Relaxed crystal structures

LiCuCoF6 (P42nm), relaxed in r2SCAN+U:
{"group": "P4_2nm", "cell": {"a": 4.528, "c": 9.31}, "sites": [["Li", "2a", 0, 0, 0], ["Cu", "2a", 0, 0, 0.3346], ["Co", "2a", 0, 0, 0.6661], ["F", "4c", 0.1985, 0.1985, 0.5085], ["F", "4c", 0.2039, 0.2039, 0.8281], ["F", "4c", 0.2099, 0.2099, 0.1675]]}

LiCoCrF6 (P42nm), relaxed in r2SCAN+U:
{"group": "P4_2nm", "cell": {"a": 4.632, "c": 9.128}, "sites": [["Li", "2a", 0, 0, 0], ["Co", "2a", 0, 0, 0.3299], ["Cr", "2a", 0, 0, 0.6648], ["F", "4c", 0.1938, 0.1938, 0.5074], ["F", "4c", 0.1923, 0.1923, 0.8241], ["F", "4c", 0.2072, 0.2072, 0.1631]]}

CsCoFeF6 (C2/m), relaxed in r2SCAN+U:
{"group": "C2/m", "cell": {"a": 12.858, "b": 7.336, "c": 7.419, "beta": 125.15}, "sites": [["Cs", "4i", 0.3838, 0, 0.6378], ["Co", "4e", 0.25, 0.25, 0], ["Fe", "2a", 0, 0, 0], ["Fe", "2c", 0, 0, 0.5], ["F", "4i", 0.0645, 0, 0.3144], ["F", "4i", 0.3241, 0, 0.0682], ["F", "8j", 0.1215, 0.1879, 0.6737], ["F", "8j", 0.1215, 0.1877, 0.0694]]}

LiCoFeF6 (P321), relaxed in r2SCAN+U:
{"group": "P321", "cell": {"a": 8.779, "c": 4.5}, "sites": [["Li", "3e", 0.3587, 0, 0], ["Fe", "3f", 0.6853, 0, 0.5], ["Co", "1a", 0, 0, 0], ["Co", "2d", "1/3", "2/3", 0.5046], ["F", "6g", 0.112, 0.2243, 0.7573], ["F", "6g", 0.4291, 0.5337, 0.7359], ["F", "6g", 0.218, 0.4355, 0.2724]]}

CuCoMnF6 (C2), relaxed in r2SCAN+U:
{"group": "C2", "cell": {"a": 5.435, "b": 8.844, "c": 4.422, "beta": 93.65}, "sites": [["Cu", "2a", 0, 0, 0], ["Mn", "2b", 0, 0.3326, 0.5], ["Co", "2b", 0, 0.6692, 0.5], ["F", "4c", 0.6519, 0.0059, 0.2615], ["F", "4c", 0.1577, 0.1606, 0.25], ["F", "4c", 0.149, 0.8389, 0.2539]]}

LiCoFeF6 (P312), relaxed in r2SCAN+U:
{"group": "P312", "cell": {"a": 10.193, "c": 4.46}, "sites": [["Li", "1c", "1/3", "2/3", 0], ["Li", "3j", 0.8256, 0.1744, 0], ["Fe", "1f", "2/3", "1/3", 0.5], ["Fe", "3k", 0.1593, 0.8407, 0.5], ["Co", "1a", 0, 0, 0], ["Co", "3k", 0.4978, 0.5022, 0.5], ["F", "6l", 0.1677, -0.0017, 0.2428], ["F", "6l", 0.672, 0.9974, 0.2696], ["F", "6l", 0.1657, 0.4862, 0.2655], ["F", "6l", 0.6645, 0.4919, 0.2621]]}

CuCoMnF6 (Pc), relaxed in r2SCAN+U:
{"group": "Pc", "cell": {"a": 7.374, "b": 4.913, "c": 11.589, "beta": 108.07}, "sites": [["Cu", "2a", 0, 0.7481, 0], ["Cu", "2a", 0.4578, 0.7503, -0.0276], ["Co", "2a", 0.6674, 0.794, 0.3478], ["Co", "2a", 0.1233, 0.7842, 0.3192], ["Mn", "2a", 0.3169, 0.7464, 0.6694], ["Mn", "2a", 0.7787, 0.7473, 0.6593], ["F", "2a", 0.2121, 0.5676, 0.9116], ["F", "2a", 0.8604, 0.6204, 0.2631], ["F", "2a", 0.5211, 0.54, 0.5832], ["F", "2a", 0.6967, 0.9604, 0.0118], ["F", "2a", 0.3843, 0.9627, 0.3544], ["F", "2a", 0.0586, 0.9, 0.6989], ["F", "2a", 0.1603, 0.62, 0.1538], ["F", "2a", 0.8392, 0.5617, 0.4985], ["F", "2a", 0.5098, 0.5409, 0.8155], ["F", "2a", 0.8559, 0.892, 0.8469], ["F", "2a", 0.5421, 0.9828, 0.184], ["F", "2a", 0.166, 0.938, 0.4994]]}

LiCoFeF6 (P321), relaxed in r2SCAN+U:
{"group": "P321", "cell": {"a": 8.595, "c": 4.5}, "sites": [["Fe", "3e", 0.3486, 0, 0], ["Co", "3f", 0.6818, 0, 0.5], ["Li", "1a", 0, 0, 0], ["Li", "2d", "1/3", "2/3", 0.5005], ["F", "6g", 0.1031, 0.2273, 0.7708], ["F", "6g", 0.4407, 0.5498, 0.7478], ["F", "6g", 0.2097, 0.4427, 0.2602]]}

LiCoFeF6 (P321), relaxed in r2SCAN+U:
{"group": "P321", "cell": {"a": 8.659, "c": 4.553}, "sites": [["Co", "3e", 0.3542, 0, 0], ["Li", "3f", 0.6955, 0, 0.5], ["Fe", "1a", 0, 0, 0], ["Fe", "2d", "1/3", "2/3", 0.5063], ["F", "6g", 0.1016, 0.2176, 0.77], ["F", "6g", 0.4256, 0.5434, 0.7405], ["F", "6g", 0.2174, 0.4511, 0.2708]]}

NaCoFeF6 (P312), relaxed in r2SCAN+U:
{"group": "P312", "cell": {"a": 10.462, "c": 4.748}, "sites": [["Na", "1c", "1/3", "2/3", 0], ["Na", "3j", 0.8256, 0.1744, 0], ["Fe", "1f", "2/3", "1/3", 0.5], ["Fe", "3k", 0.1573, 0.8427, 0.5], ["Co", "1a", 0, 0, 0], ["Co", "3k", 0.4972, 0.5028, 0.5], ["F", "6l", 0.1534, 0.9865, 0.2461], ["F", "6l", 0.6673, 0.9915, 0.2902], ["F", "6l", 0.1573, 0.476, 0.2814], ["F", "6l", 0.653, 0.4814, 0.2771]]}

MgCoMnF6 (C2/m), relaxed in r2SCAN+U:
{"group": "C2/m", "cell": {"a": 9.232, "b": 6.703, "c": 7.438, "beta": 111.27}, "sites": [["Co", "2a", 0, 0, 0], ["Co", "2c", 0, 0, 0.5], ["Mn", "4i", 0.3287, 0, 0.3298], ["Mg", "4i", 0.3359, 0, 0.8382], ["F", "4i", 0.8915, 0, 0.1959], ["F", "4i", 0.2354, 0, 0.5503], ["F", "4i", 0.5633, 0, 0.8745], ["F", "4h", 0, 0.2969, 0.5], ["F", "8j", 0.3404, 0.2961, 0.8371]]}

MgCoMnF6 (Cmmm), relaxed in r2SCAN+U:
{"group": "Cmmm", "cell": {"a": 6.72, "b": 6.701, "c": 9.53}, "sites": [["Co", "2a", 0, 0, 0], ["Co", "2c", 0.5, 0, 0.5], ["Mn", "4k", 0, 0, 0.328], ["Mg", "4l", 0, 0.5, 0.1622], ["F", "4g", 0.3065, 0, 0], ["F", "8o", 0.3123, 0, 0.326], ["F", "4j", 0, 0.2017, 0.5], ["F", "8n", 0, 0.2045, 0.1595]]}

MgCoMnF6 (P42nm), relaxed in r2SCAN+U:
{"group": "P4_2nm", "cell": {"a": 4.742, "c": 9.531}, "sites": [["Mg", "2a", 0, 0, 0], ["Co", "2a", 0, 0, 0.3338], ["Mn", "2a", 0, 0, 0.666], ["F", "4c", 0.2037, 0.2037, 0.4957], ["F", "4c", 0.1974, 0.1974, 0.8421], ["F", "4c", 0.1881, 0.1881, 0.1623]]}

MgCoMnF6 (Pnc2), relaxed in r2SCAN+U:
{"group": "Pnc2", "cell": {"a": 5.259, "b": 4.667, "c": 17.224}, "sites": [["Mg", "2a", 0, 0, 0.0567], ["Mn", "2a", 0, 0, 0.3908], ["Co", "2a", 0, 0, 0.7226], ["Mg", "2b", 0.5, 0, 0.2874], ["Mn", "2b", 0.5, 0, 0.6199], ["Co", "2b", 0.5, 0, 0.9542], ["F", "4c", 0.1557, 0.2638, 0.1326], ["F", "4c", 0.1677, 0.2771, 0.4701], ["F", "4c", 0.1794, 0.2694, 0.7976], ["F", "4c", 0.3322, 0.7369, 0.2136], ["F", "4c", 0.3195, 0.7216, 0.5427], ["F", "4c", 0.3447, 0.731, 0.8751]]}
